Relaxed point defects in CsTeAg (P-1)

Each is one defect in a periodic cell, named by the atoms that it adds and removes. Nearby atoms may have rearranged, and its site needn't be the most stable one. Unless it was free, the lattice is the bulk crystal's, which may come from another functional.

One Te vacancy (Ag18Cs18Te17, charge +2), relaxed in r2SCAN+rVV10:
53
Lattice="6.3804 -4.7412 7.7804 6.4533 9.2049 -0.0036 -3.2596 8.9361 15.5613" pbc="T T T"
Ag 1.473 0.962 1.507
Cs 2.58 5.818 2.902
Cs 6.768 7.837 4.843
Te 4.893 3.613 4.864
Cs 4.705 -0.144 5.102
Ag 2.215 3.542 6.019
Te 9.781 5.377 6.155
Cs 7.908 2.089 6.57
Ag 4.403 5.557 6.6
Cs 4.965 11.571 6.868
Te 2.111 1.026 7.538
Ag 5.379 -2.933 7.578
Ag 4.416 2.821 7.66
Ag 10.841 3.509 7.866
Ag 1.844 6.024 7.895
Te 4.144 7.847 7.937
Te 7.47 -1.397 8.128
Ag 1.879 3.277 8.977
Cs 7.632 6.738 9.078
Ag 4.043 5.29 9.533
Te 6.071 3.429 9.739
Te 2.911 12.652 9.869
Cs 4.615 -0.042 10.365
Cs 1.564 9.108 10.386
Te 1.406 5.252 10.694
Cs 5.867 10.303 10.688
Te -1.434 8.098 12.608
Te 8.191 8.016 12.684
Cs 3.716 3.141 12.804
Cs 7.912 4.242 13.049
Cs 4.86 13.521 13.141
Te 6.609 0.685 13.57
Te 3.534 9.928 13.638
Ag 5.517 8.03 13.835
Cs 1.745 6.739 14.336
Ag 7.748 10 14.413
Te 5.355 5.547 15.375
Ag 4.199 16.632 15.436
Ag 7.722 7.288 15.505
Ag 5.187 10.518 15.703
Te 7.465 12.279 15.804
Te 2.171 14.769 15.906
Cs 4.604 1.857 16.725
Ag 5.214 7.812 16.776
Cs 1.621 11.021 16.813
Ag 7.355 9.824 17.377
Te -0.415 7.717 17.548
Cs 2.71 5.682 18.18
Cs 4.853 13.417 18.288
Te 4.691 9.662 18.575
Cs 7.17 7.779 20.7
Ag 8.854 12.984 21.056
Ag 4.715 5.429 22.016

One Te vacancy (Ag18Cs18Te17, charge +1, atomic moments summing to 0.4 μB), relaxed in r2SCAN+rVV10:
53
Lattice="6.3804 -4.7412 7.7804 6.4533 9.2049 -0.0036 -3.2596 8.9361 15.5613" pbc="T T T"
Ag 5.262 8.424 1.1
Ag 1.049 0.9 1.526
Cs 2.638 5.791 2.785
Te 4.942 3.641 4.854
Cs 6.901 7.894 4.904
Cs 4.845 -0.126 5.141
Te 9.871 5.51 5.828
Ag 2.27 3.565 6.017
Cs 8.145 2.319 6.6
Ag 4.423 5.604 6.563
Cs 4.984 11.599 6.853
Te 2.168 1.055 7.543
Ag 4.497 2.864 7.642
Ag 5.223 -3.018 7.687
Ag 1.87 6.022 7.902
Te 7.436 -1.362 7.984
Te 4.193 7.851 7.979
Cs 7.799 6.628 8.936
Ag 1.954 3.287 8.989
Ag 4.099 5.326 9.525
Te 6.071 3.42 9.792
Te 2.886 12.638 9.829
Cs 4.674 -0.113 10.331
Cs 1.513 9.083 10.398
Cs 5.875 10.257 10.645
Te 1.422 5.261 10.684
Te -1.556 8.045 12.615
Te 8.167 7.996 12.665
Cs 3.71 3.118 12.787
Cs 7.939 4.246 13.072
Cs 4.821 13.485 13.051
Te 6.668 0.72 13.54
Te 3.508 9.921 13.583
Ag 5.47 8.003 13.836
Cs 1.709 6.749 14.381
Ag 7.685 9.985 14.373
Te 5.303 5.54 15.413
Ag 4.478 16.547 15.399
Ag 7.651 7.282 15.509
Te 2.091 14.875 15.498
Ag 5.122 10.511 15.679
Te 7.43 12.27 15.744
Cs 4.583 1.854 16.723
Cs 1.476 11.075 16.737
Ag 5.104 7.803 16.807
Ag 7.31 9.808 17.337
Te -0.391 7.885 17.568
Cs 4.718 13.543 18.11
Cs 2.553 5.522 18.34
Te 4.657 9.782 18.51
Cs 7.008 7.675 20.593
Ag 8.635 12.545 21.539
Ag 4.514 5.379 21.995

One Cs vacancy (Ag18Cs17Te18, charge -1), relaxed in r2SCAN+rVV10:
53
Lattice="6.3804 -4.7412 7.7804 6.4533 9.2049 -0.0036 -3.2596 8.9361 15.5613" pbc="T T T"
Ag 5.165 8.042 1.221
Ag 0.931 0.865 1.69
Te 4.987 3.669 4.917
Cs 6.955 7.824 4.941
Cs 4.835 -0.161 5.197
Te 9.908 5.438 5.75
Te 0.248 5.48 5.869
Ag 2.3 3.664 5.964
Ag 4.437 5.636 6.597
Cs 4.972 11.49 6.589
Cs 8.215 2.288 6.927
Te 2.149 1.088 7.572
Ag 4.476 2.883 7.652
Ag 5.094 -3.165 7.834
Te 7.414 -1.402 7.871
Ag 1.887 6.12 7.917
Te 4.218 7.894 8.008
Ag 1.935 3.373 8.944
Cs 7.865 6.644 8.937
Ag 4.067 5.413 9.563
Te 6.005 3.512 9.811
Te 2.883 12.635 9.765
Cs 1.504 9.112 10.34
Cs 4.939 -0.077 10.36
Te 11.141 5.366 10.642
Cs 5.885 10.302 10.56
Te 1.406 5.291 10.722
Te -1.509 8.054 12.578
Te 8.142 8.07 12.624
Cs 3.703 3.105 12.77
Cs 8.2 4.053 12.8
Cs 4.881 13.476 12.973
Te 3.487 9.971 13.556
Ag 5.457 8.057 13.787
Ag 7.619 10.037 14.348
Cs 1.728 6.804 14.4
Te 5.373 5.533 15.3
Te 2.227 14.762 15.32
Ag 7.689 7.287 15.402
Ag 4.487 16.532 15.427
Ag 5.054 10.529 15.7
Te 7.405 12.299 15.765
Cs 4.56 1.876 16.723
Ag 5.14 7.775 16.751
Cs 1.295 11.29 16.875
Ag 7.285 9.794 17.311
Te -0.326 7.935 17.516
Cs 4.692 13.558 18.144
Cs 2.59 5.559 18.348
Te 4.613 9.741 18.479
Cs 6.932 7.598 20.562
Ag 8.645 12.492 21.558
Ag 4.378 5.285 22.044

One Ag vacancy (Ag17Cs18Te18, charge -1), relaxed in r2SCAN+rVV10:
53
Lattice="6.3804 -4.7412 7.7804 6.4533 9.2049 -0.0036 -3.2596 8.9361 15.5613" pbc="T T T"
Ag 5.117 8.078 1.183
Ag 0.866 0.844 1.803
Cs 2.546 5.855 2.743
Te 4.898 3.813 4.744
Cs 6.672 7.548 5.016
Cs 4.731 -0.023 5.275
Te 0.33 5.364 5.725
Te 9.927 5.48 5.767
Ag 2.354 3.375 5.946
Cs 8.084 2.316 6.604
Cs 4.966 11.457 6.598
Ag 2.487 6 7.215
Ag 4.778 3.913 7.432
Te 1.995 1.06 7.546
Ag 5.066 -3.135 7.894
Te 7.4 -1.381 7.987
Te 4.289 7.846 8.026
Ag 2.103 3.42 8.856
Cs 7.813 6.645 8.933
Ag 3.952 5.551 9.666
Te 5.966 3.54 9.832
Te 2.88 12.617 9.828
Cs 4.627 -0.018 10.238
Cs 1.575 8.949 10.338
Cs 5.916 10.375 10.565
Te 11.043 5.309 10.691
Te 1.418 5.106 10.841
Te -1.517 8.077 12.656
Te 8.139 8.115 12.659
Cs 3.755 3.046 12.846
Cs 8.018 4.313 12.976
Cs 4.856 13.475 13.059
Te 3.506 9.937 13.613
Ag 5.485 8.039 13.827
Cs 1.719 6.748 14.43
Ag 7.654 10.052 14.413
Te 2.09 14.744 15.345
Te 5.355 5.521 15.375
Ag 7.702 7.305 15.456
Ag 4.433 16.505 15.462
Ag 5.107 10.499 15.743
Te 7.474 12.282 15.868
Cs 4.766 1.759 16.703
Ag 5.182 7.76 16.807
Cs 1.364 11.052 16.787
Ag 7.321 9.8 17.386
Te -0.439 7.866 17.606
Cs 4.702 13.512 18.12
Cs 2.616 5.617 18.413
Te 4.617 9.7 18.527
Cs 6.897 7.483 20.569
Ag 8.63 12.505 21.569
Ag 4.358 5.284 22.169

One interstitial Te atom (Ag18Cs18Te19, charge -2), relaxed in r2SCAN+rVV10:
55
Lattice="6.3804 -4.7412 7.7804 6.4533 9.2049 -0.0036 -3.2596 8.9361 15.5613" pbc="T T T"
Ag 5.254 8.191 1.267
Ag 0.984 0.928 1.922
Cs 2.732 5.87 2.836
Te 5.015 3.639 4.867
Cs 6.942 7.667 4.91
Cs 4.935 -0.16 5.292
Te 0.3 5.457 5.791
Ag 2.303 3.571 6.004
Te 9.96 5.68 6.047
Cs 8.422 2.276 6.447
Ag 4.43 5.579 6.596
Cs 5.047 11.475 6.595
Te 2.163 1.068 7.54
Ag 4.54 2.836 7.622
Ag 1.858 6.056 7.934
Te 4.231 7.825 8.017
Ag 5.167 -3.024 8.09
Te 7.454 -1.217 8.156
Ag 1.971 3.313 8.964
Cs 7.802 6.622 8.971
Te 2.888 12.416 9.526
Ag 4.092 5.325 9.55
Te 6.09 3.435 9.77
Cs 1.47 9.049 10.281
Cs 4.664 -0.068 10.362
Te 1.392 5.254 10.698
Cs 5.906 10.421 10.658
Te 11.116 5.366 10.832
Te 8.115 7.99 12.517
Cs 3.666 3.025 12.734
Cs 4.525 13.711 12.843
Te -1.158 8.349 12.887
Cs 8.104 4.216 12.978
Te 3.464 9.883 13.421
Ag 5.422 7.966 13.659
Ag 7.612 9.898 14.32
Cs 1.777 6.78 14.579
Te 5.329 5.364 15.199
Ag 7.62 7.159 15.264
Te 7.247 12.326 15.324
Ag 4.532 16.593 15.548
Ag 5.067 10.437 15.585
Te 2.362 14.705 15.819
Ag 5.128 7.641 16.577
Cs 1.362 11.048 16.564
Cs 4.36 1.866 16.905
Ag 7.221 9.661 17.23
Te -0.318 7.943 17.716
Te 4.303 9.477 18.251
Cs 5.081 13.321 18.292
Cs 2.582 5.377 18.442
Te 7.996 11.144 19.462
Cs 6.95 7.707 20.466
Ag 8.754 12.64 21.692
Ag 4.403 5.442 22.342

One interstitial Te atom (Ag18Cs18Te19, charge -1, atomic moments summing to 0.6 μB), relaxed in r2SCAN+rVV10:
55
Lattice="6.3804 -4.7412 7.7804 6.4533 9.2049 -0.0036 -3.2596 8.9361 15.5613" pbc="T T T"
Ag 5.243 8.157 1.325
Ag 0.998 0.913 1.884
Cs 2.706 5.839 2.844
Te 5.019 3.649 4.874
Cs 6.968 7.759 4.96
Cs 4.986 -0.147 5.25
Te 0.295 5.454 5.791
Ag 2.302 3.575 6.012
Te 9.963 5.711 6.022
Cs 8.35 2.339 6.576
Ag 4.44 5.587 6.599
Cs 5.043 11.465 6.578
Te 2.186 1.071 7.538
Ag 4.528 2.843 7.64
Ag 1.869 6.051 7.927
Te 4.209 7.825 8.029
Ag 5.176 -3.04 8.079
Te 7.521 -1.284 8.093
Ag 1.959 3.307 8.971
Cs 7.81 6.635 8.991
Ag 4.094 5.323 9.55
Te 2.89 12.385 9.552
Te 6.1 3.442 9.776
Cs 4.697 -0.077 10.35
Cs 1.417 9.036 10.327
Cs 5.888 10.333 10.606
Te 1.383 5.248 10.696
Te 11.14 5.379 10.821
Te 8.097 7.971 12.525
Cs 3.694 3.054 12.721
Te -1.453 8.169 12.782
Cs 4.569 13.576 12.857
Cs 8.08 4.227 12.996
Te 3.428 9.878 13.483
Ag 5.406 7.977 13.692
Ag 7.618 9.929 14.249
Cs 1.702 6.738 14.428
Te 5.265 5.432 15.258
Ag 7.61 7.182 15.275
Te 7.287 12.307 15.373
Ag 5.09 10.477 15.578
Ag 4.505 16.551 15.559
Te 2.31 14.717 15.76
Ag 5.118 7.715 16.638
Cs 1.445 11.09 16.707
Cs 4.433 1.806 16.773
Ag 7.338 9.676 17.152
Te -0.282 7.951 17.65
Cs 5.035 13.451 18.273
Cs 2.545 5.415 18.368
Te 4.594 9.654 18.356
Te 7.992 11.146 19.455
Cs 6.984 7.67 20.552
Ag 8.636 12.613 21.762
Ag 4.411 5.366 22.281

One interstitial Cs atom (Ag18Cs19Te18, charge +1), loosely relaxed in r2SCAN+rVV10:
55
Lattice="6.3804 -4.7412 7.7804 6.4533 9.2049 -0.0036 -3.2596 8.9361 15.5613" pbc="T T T"
Ag 5.067 8.066 0.959
Ag 0.722 0.764 1.951
Cs 2.689 5.751 2.826
Te 4.988 3.539 4.909
Cs 6.971 7.805 4.984
Cs 4.863 -0.224 5.219
Te 0.333 5.391 5.774
Te 9.914 5.492 5.834
Ag 2.302 3.49 6.02
Ag 4.51 5.497 6.613
Cs 5.022 11.415 6.585
Cs 8.085 2.249 6.769
Te 2.178 0.993 7.583
Ag 4.463 2.769 7.716
Ag 1.942 5.986 7.874
Te 7.462 -1.541 7.976
Te 4.238 7.776 7.957
Ag 5.019 -2.994 8.054
Ag 1.904 3.256 8.973
Cs 7.791 6.595 8.989
Ag 4.108 5.28 9.557
Te 6.074 3.379 9.812
Te 2.934 12.509 9.807
Cs 1.599 8.991 10.287
Cs 4.768 -0.186 10.38
Cs 5.859 10.158 10.537
Te 10.95 5.135 10.678
Te 1.447 5.221 10.69
Te 8.171 8.047 12.644
Te -1.365 8.183 12.615
Cs 3.738 3.014 12.752
Cs 8.035 4.195 12.99
Cs 4.999 13.336 13.022
Te 3.528 9.885 13.605
Ag 5.5 7.979 13.798
Ag 7.57 10.066 14.245
Cs 1.776 6.668 14.28
Ag -1.173 9.629 15.061
Ag 4.243 16.232 15.242
Te 5.386 5.456 15.325
Ag 7.757 7.198 15.376
Te 2.076 14.556 15.4
Ag 5.075 10.481 15.736
Te 7.456 12.229 15.845
Cs 4.675 1.74 16.621
Ag 5.185 7.717 16.722
Cs 1.486 11.066 16.906
Ag 7.356 9.571 17.052
Te -0.458 7.863 17.31
Cs 4.644 13.566 18.112
Cs 2.61 5.751 18.158
Te 4.67 9.63 18.51
Cs 8.012 11.099 19.787
Cs 6.766 7.187 20.504
Ag 2.776 4.459 21.525

One interstitial Ag atom (Ag19Cs18Te18, charge +1), relaxed in r2SCAN+rVV10:
55
Lattice="6.3804 -4.7412 7.7804 6.4533 9.2049 -0.0036 -3.2596 8.9361 15.5613" pbc="T T T"
Ag 5.108 7.948 0.917
Ag 0.8 0.751 1.616
Cs 2.636 5.813 2.719
Te 4.883 3.623 4.828
Cs 6.951 7.948 4.962
Cs 4.735 -0.155 5.16
Te 9.791 5.517 5.686
Ag 2.258 3.577 6.031
Ag 4.453 5.603 6.545
Cs 8.082 2.297 6.611
Cs 5.019 11.609 6.823
Te 2.149 1.08 7.613
Ag 4.472 2.865 7.649
Ag 11.423 6.016 7.797
Te 7.334 -1.493 7.853
Ag 1.924 6.079 7.88
Te 4.253 7.866 7.966
Cs 7.819 6.583 8.909
Ag 1.952 3.347 9.009
Ag 4.145 5.35 9.507
Te 6.063 3.404 9.781
Te 2.937 12.878 10.161
Cs 4.737 -0.222 10.345
Cs 1.654 9.112 10.404
Te 10.978 5.087 10.532
Cs 5.934 10.14 10.62
Te 1.505 5.35 10.691
Te -1.671 7.911 12.461
Cs 3.788 3.144 12.789
Te 8.263 8.193 12.865
Cs 8.066 4.359 12.998
Cs 5.338 13.25 13.137
Te 6.713 0.777 13.527
Te 3.559 9.978 13.638
Ag 5.561 8.111 13.943
Cs 1.8 6.778 14.369
Ag 7.703 10.182 14.522
Te 2.11 14.656 14.937
Ag 4.418 16.398 15.277
Te 5.493 5.631 15.494
Ag 7.733 7.546 15.728
Ag 5.115 10.558 15.8
Te 7.477 12.373 16.007
Cs 4.692 1.939 16.58
Cs 1.329 11.053 16.716
Ag 5.104 7.862 16.879
Te -0.451 7.838 17.384
Ag 7.259 9.993 17.596
Cs 4.539 13.615 18.077
Cs 2.568 5.682 18.365
Te 4.57 9.818 18.573
Ag 9.034 10.321 19.789
Cs 6.72 7.316 20.506
Ag 8.444 12.549 21.371
Ag 4.207 5.145 22.013

Te in place of one Cs atom (Ag18Cs17Te19, charge +1), relaxed in r2SCAN+rVV10:
54
Lattice="6.3804 -4.7412 7.7804 6.4533 9.2049 -0.0036 -3.2596 8.9361 15.5613" pbc="T T T"
Ag 5.103 8.045 1.076
Ag 0.839 0.862 1.679
Cs 2.687 5.76 2.633
Te 4.862 3.586 4.828
Cs 6.876 8.101 4.965
Cs 4.795 -0.22 5.152
Te 9.893 5.453 5.642
Te 0.343 5.422 5.757
Ag 2.276 3.44 6.035
Te 5.18 12.418 6.337
Cs 8.166 2.295 6.541
Ag 4.388 5.582 6.493
Te 2.179 1.071 7.586
Ag 4.574 2.878 7.642
Ag 5.02 -3.17 7.777
Te 7.375 -1.384 7.918
Te 4.112 7.782 7.946
Ag 1.852 6.038 7.966
Cs 7.803 6.519 8.724
Ag 2.085 3.285 9.056
Ag 4.147 5.337 9.526
Te 6.077 3.416 9.852
Cs 5.663 10.536 10.073
Cs 4.768 -0.158 10.229
Te 10.975 5.285 10.526
Cs 1.538 9.058 10.453
Te 1.425 5.263 10.692
Te -1.513 8.08 12.592
Cs 3.648 3.135 12.834
Cs 8.203 4.35 12.932
Cs 4.939 13.527 13.047
Te 8.957 8.146 13.129
Te 3.806 9.95 13.375
Ag 5.371 7.919 14.1
Cs 1.732 6.873 14.435
Ag 7.701 9.947 14.666
Te 2.115 14.719 15.258
Te 5.508 5.497 15.377
Ag 4.426 16.514 15.394
Ag 7.787 7.231 15.586
Ag 5.073 10.462 15.743
Te 7.396 12.342 15.832
Cs 1.351 11.043 16.631
Cs 4.503 1.732 16.742
Ag 5.315 7.701 16.979
Te -0.439 7.912 17.52
Ag 7.203 9.981 17.549
Te 9.066 8.013 17.844
Cs 4.605 13.603 18.109
Cs 2.585 5.563 18.318
Te 4.482 9.737 18.474
Cs 6.766 7.527 20.682
Ag 8.615 12.478 21.477
Ag 4.313 5.284 22.083

Te in place of one Cs atom (Ag18Cs17Te19, charge -1), loosely relaxed in r2SCAN+rVV10:
54
Lattice="6.3804 -4.7412 7.7804 6.4533 9.2049 -0.0036 -3.2596 8.9361 15.5613" pbc="T T T"
Ag 5.299 8.032 1.269
Ag 0.975 0.919 1.753
Te 1.643 5.039 4.139
Cs 6.942 7.723 4.896
Te 5.545 3.535 5.117
Cs 4.972 -0.219 5.236
Ag 2.705 3.123 5.658
Te 9.963 5.404 5.8
Cs 5.15 11.66 6.381
Ag 4.346 5.541 6.454
Cs 8.4 2.319 7.437
Te 2.157 1.078 7.456
Ag 4.596 2.902 7.707
Te 4.172 7.858 7.845
Ag 5.14 -3.159 7.869
Te 7.448 -1.38 7.945
Ag 1.807 6.225 7.881
Ag 1.993 3.393 8.806
Cs 7.793 6.577 8.868
Ag 4.002 5.462 9.46
Te 5.852 3.553 10.001
Cs 4.668 -0.052 10.278
Cs 1.492 9.129 10.253
Cs 5.845 10.31 10.403
Te 1.243 5.294 10.544
Te 11.141 5.354 10.634
Te 8.109 8.122 12.528
Te -1.457 8.103 12.622
Cs 3.389 3.352 12.728
Cs 8.206 4.214 12.79
Cs 4.878 13.491 12.929
Te 3.501 9.993 13.436
Ag 5.437 8.047 13.712
Te 6.225 1.215 13.826
Ag 7.564 10.055 14.289
Cs 1.744 6.886 14.432
Te 5.381 5.526 15.21
Ag 7.708 7.289 15.287
Te 2.374 14.742 15.382
Ag -1.87 7.366 15.465
Ag 4.982 10.478 15.656
Te 7.336 12.309 15.73
Ag 5.164 7.73 16.685
Cs 4.386 2.019 16.871
Cs 1.308 11.383 17.035
Ag 7.26 9.759 17.227
Te 9.282 7.903 17.424
Te -0.278 7.992 17.58
Cs 4.865 13.532 18.151
Cs 2.608 5.59 18.366
Te 4.622 9.682 18.41
Cs 6.978 7.676 20.577
Ag 8.714 12.482 21.609
Ag 4.422 5.334 22.088

Te in place of one Cs atom (Ag18Cs17Te19, charge -3), relaxed in r2SCAN+rVV10:
54
Lattice="6.3804 -4.7412 7.7804 6.4533 9.2049 -0.0036 -3.2596 8.9361 15.5613" pbc="T T T"
Ag 5.128 7.931 1.429
Ag 0.943 0.843 1.547
Te 3.665 6.21 3.077
Cs 6.896 7.938 4.894
Cs 4.704 -0.26 5.271
Te 5.166 3.338 5.463
Te 9.816 5.378 5.676
Ag 4.076 5.909 5.812
Ag 2.384 3.617 6.14
Te 0.209 5.39 6.098
Cs 4.932 11.422 6.543
Cs 8.333 2.318 7.399
Te 7.482 -1.461 7.568
Te 2.054 1.072 7.765
Ag 11.508 5.844 7.766
Ag 2.04 6.138 7.886
Te 4.311 7.789 7.924
Ag 4.445 2.796 8.059
Cs 7.918 6.635 8.931
Ag 1.838 3.422 9.041
Ag 4.032 5.536 9.694
Te 5.979 3.733 10.095
Cs 1.48 9.093 10.228
Cs 5.853 0.079 10.383
Cs 5.777 10.2 10.488
Te 11.301 5.669 10.584
Te 1.367 5.366 10.789
Te -1.509 7.985 12.422
Te 8.115 8.161 12.62
Cs 3.566 2.906 12.707
Cs 8.289 4.134 12.818
Cs 4.944 13.394 12.868
Te 3.431 9.927 13.491
Ag 5.394 8.022 13.736
Cs 1.649 6.812 14.386
Ag 7.452 10.074 14.36
Te 2.293 14.755 15.027
Te 5.293 5.502 15.227
Ag 7.612 7.284 15.345
Ag 4.386 16.525 15.467
Ag 4.882 10.489 15.722
Te 7.258 12.308 15.83
Cs 4.486 1.879 16.708
Ag 5.051 7.721 16.711
Cs 1.1 11.571 17.226
Ag 7.18 9.753 17.292
Te -0.314 7.95 17.472
Te 9.211 7.887 17.47
Cs 4.338 13.613 18.214
Cs 2.516 5.539 18.345
Te 4.513 9.678 18.448
Cs 6.937 7.591 20.515
Ag 8.6 12.469 21.48
Ag 4.344 5.171 21.894

Te in place of one Cs atom (Ag18Cs17Te19, charge -2, atomic moments summing to 0.6 μB), relaxed in r2SCAN+rVV10:
54
Lattice="6.3804 -4.7412 7.7804 6.4533 9.2049 -0.0036 -3.2596 8.9361 15.5613" pbc="T T T"
Ag 5.247 7.878 1.408
Ag 0.918 0.875 1.597
Te 4.107 6.056 3.275
Cs 7.018 8.015 4.973
Cs 4.763 -0.282 5.234
Te 5.019 3.364 5.237
Te 9.821 5.417 5.684
Te 0.209 5.412 5.957
Ag 2.278 3.596 6.118
Ag 4.162 5.849 6.077
Cs 4.932 11.436 6.572
Cs 8.295 2.317 7.261
Te 7.377 -1.394 7.775
Te 2.086 1.07 7.765
Ag 11.461 5.885 7.809
Ag 4.424 2.899 7.909
Ag 1.931 6.096 7.916
Te 4.254 7.808 7.994
Cs 7.834 6.604 8.929
Ag 1.846 3.393 9.057
Ag 4.058 5.456 9.609
Te 5.989 3.592 10.004
Cs 1.479 9.12 10.275
Cs 5.066 -0.028 10.375
Cs 5.799 10.225 10.533
Te 11.18 5.458 10.593
Te 1.381 5.362 10.771
Te -1.49 8.104 12.49
Te 8.122 8.098 12.606
Cs 3.622 3.038 12.772
Cs 8.275 4.029 12.789
Cs 4.922 13.45 12.886
Te 3.449 9.957 13.513
Ag 5.408 8.037 13.757
Ag 7.529 10.039 14.34
Cs 1.688 6.831 14.389
Te 2.261 14.816 15.045
Te 5.332 5.514 15.246
Ag 7.645 7.275 15.359
Ag 4.453 16.581 15.38
Ag 4.956 10.499 15.706
Te 7.328 12.292 15.774
Cs 4.52 1.871 16.717
Ag 5.091 7.736 16.727
Cs 1.181 11.503 17.015
Ag 7.212 9.769 17.294
Te 9.219 7.895 17.502
Te -0.338 7.966 17.468
Cs 4.492 13.604 18.154
Cs 2.517 5.545 18.302
Te 4.541 9.7 18.45
Cs 6.889 7.588 20.548
Ag 8.609 12.523 21.464
Ag 4.283 5.304 21.95

Te in place of one Ag atom (Ag17Cs18Te19, charge +1), loosely relaxed in r2SCAN+rVV10:
54
Lattice="6.3804 -4.7412 7.7804 6.4533 9.2049 -0.0036 -3.2596 8.9361 15.5613" pbc="T T T"
Ag 5.196 8.06 1.202
Ag 0.905 0.871 1.758
Cs 2.657 5.839 2.804
Te 4.95 3.624 4.865
Cs 6.991 7.864 4.991
Cs 4.79 -0.169 5.26
Te 0.304 5.489 5.791
Te 9.946 5.483 5.766
Ag 2.276 3.585 6.018
Ag 4.464 5.597 6.568
Cs 4.995 11.507 6.565
Cs 8.171 2.348 6.689
Te 2.144 1.095 7.574
Ag 4.482 2.865 7.662
Ag 5.072 -3.15 7.905
Ag 1.926 6.069 7.892
Te 7.393 -1.353 7.978
Te 4.23 7.85 7.981
Cs 7.858 6.611 8.922
Ag 1.951 3.354 8.986
Ag 4.132 5.362 9.536
Te 6.082 3.442 9.777
Cs 1.444 9.077 10.226
Cs 4.711 -0.105 10.346
Cs 5.896 10.279 10.469
Te 1.472 5.298 10.728
Te 11.078 5.293 10.688
Te -1.506 8.123 12.623
Te 8.114 8.116 12.617
Cs 3.767 3.098 12.723
Cs 4.825 13.57 12.903
Cs 8.057 4.286 12.971
Te 3.487 9.891 13.406
Ag 5.48 7.934 13.738
Cs 1.67 6.771 14.37
Ag 7.698 10.018 14.42
Te 5.269 5.549 15.341
Te 2.173 14.752 15.333
Ag 7.696 7.282 15.375
Ag 4.483 16.534 15.427
Te 5 10.623 15.685
Te 7.561 12.344 15.797
Cs 4.677 1.821 16.731
Ag 5.254 7.781 16.798
Cs 1.311 11.176 16.829
Ag 7.346 9.85 17.395
Te -0.352 7.929 17.53
Te 9.2 7.867 17.554
Cs 4.696 13.619 18.145
Cs 2.617 5.65 18.421
Te 4.622 9.711 18.566
Cs 6.898 7.53 20.646
Ag 8.651 12.513 21.571
Ag 4.357 5.318 22.146

Cs in place of one Te atom (Ag18Cs19Te17, charge +1), relaxed in r2SCAN+rVV10:
54
Lattice="6.3804 -4.7412 7.7804 6.4533 9.2049 -0.0036 -3.2596 8.9361 15.5613" pbc="T T T"
Ag 5.174 8.183 1.307
Ag 0.957 0.567 1.364
Cs 2.616 5.916 2.646
Cs 0.023 2.181 3.955
Cs 6.908 7.578 4.729
Te 4.892 3.749 4.774
Cs 4.891 -0.194 5.192
Te 9.925 5.522 5.768
Ag 2.296 3.777 6.004
Ag 4.36 5.752 6.484
Cs 8.182 2.305 6.55
Te 1.978 1.127 7.259
Cs 4.928 11.895 7.268
Ag 4.554 3.024 7.502
Ag 1.781 6.087 7.875
Ag 11.465 5.917 8.016
Te 4.151 7.939 7.972
Te 7.302 -1.353 8.079
Ag 1.98 3.259 8.872
Cs 7.801 6.612 8.864
Ag 4.018 5.386 9.458
Te 5.981 3.478 9.756
Cs 4.353 0.154 10.037
Cs 1.459 9.04 10.443
Te 1.334 5.166 10.599
Cs 5.937 10.253 10.713
Te 8.302 7.986 12.683
Te -1.547 8.102 12.715
Cs 3.68 3.204 12.818
Cs 8.047 4.303 12.934
Cs 4.804 13.488 13.068
Te 6.591 0.807 13.457
Te 3.543 9.861 13.526
Ag 5.526 7.975 13.833
Cs 1.72 6.728 14.343
Ag 7.73 9.94 14.405
Te 5.371 5.511 15.374
Te 2.077 14.717 15.433
Ag 4.439 16.345 15.433
Ag 7.643 7.287 15.591
Ag 5.112 10.456 15.648
Te 7.434 12.241 15.705
Cs 1.381 11.022 16.658
Cs 4.497 1.882 16.814
Ag 5.056 7.755 16.796
Ag 7.228 9.855 17.388
Te -0.275 7.799 17.505
Te 9.115 7.925 17.803
Cs 4.766 13.469 18.05
Cs 2.567 5.458 18.344
Te 4.576 9.726 18.49
Cs 6.821 7.539 20.674
Ag 8.587 12.476 21.669
Ag 4.184 5.45 21.981

Cs in place of one Te atom (Ag18Cs19Te17, charge +3), relaxed in r2SCAN+rVV10:
54
Lattice="6.3804 -4.7412 7.7804 6.4533 9.2049 -0.0036 -3.2596 8.9361 15.5613" pbc="T T T"
Cs 2.425 5.896 2.904
Cs 1.031 1.854 3.913
Cs 6.321 7.232 4.36
Te 4.692 3.574 4.845
Cs 4.743 -0.239 5.189
Ag 2.143 3.779 6.285
Te 9.739 5.381 6.258
Cs 7.794 2.174 6.562
Ag 4.392 5.489 6.712
Cs 4.831 11.6 6.981
Ag 5.414 -2.986 7.611
Te 1.992 1.069 7.556
Ag 4.315 2.765 7.708
Ag 10.834 3.479 7.924
Ag 1.733 6.131 7.927
Te 4.067 7.864 7.856
Te 7.502 -1.361 7.986
Cs 7.522 6.796 9.028
Ag 1.785 3.28 9.093
Ag 3.933 5.337 9.569
Te 5.972 3.493 9.724
Te 2.861 12.658 9.907
Cs 4.449 0.043 10.328
Cs 1.457 9.175 10.429
Te 1.333 5.328 10.713
Cs 5.759 10.199 10.667
Te 8.143 7.981 12.666
Te -1.544 8.094 12.657
Cs 3.651 3.221 12.823
Cs 7.811 4.28 13.026
Cs 4.91 13.456 13.109
Te 6.454 0.711 13.567
Te 3.491 9.936 13.649
Ag 5.469 8.016 13.849
Cs 1.711 6.778 14.356
Ag 7.756 9.966 14.394
Ag 4.174 16.411 15.323
Te 5.312 5.543 15.373
Ag 7.67 7.295 15.531
Ag 5.19 10.474 15.682
Te 7.458 12.244 15.768
Te 2.143 14.769 16.215
Ag -1.586 9.712 16.322
Cs 4.527 1.873 16.749
Ag 5.173 7.79 16.807
Cs 1.703 10.978 16.846
Ag 7.307 9.82 17.39
Te -0.448 7.709 17.58
Cs 2.662 5.641 18.091
Cs 5.039 13.252 18.322
Te 4.693 9.594 18.67
Cs 7.319 8.019 20.85
Ag 8.749 13.017 21.055
Ag 4.533 5.769 21.485
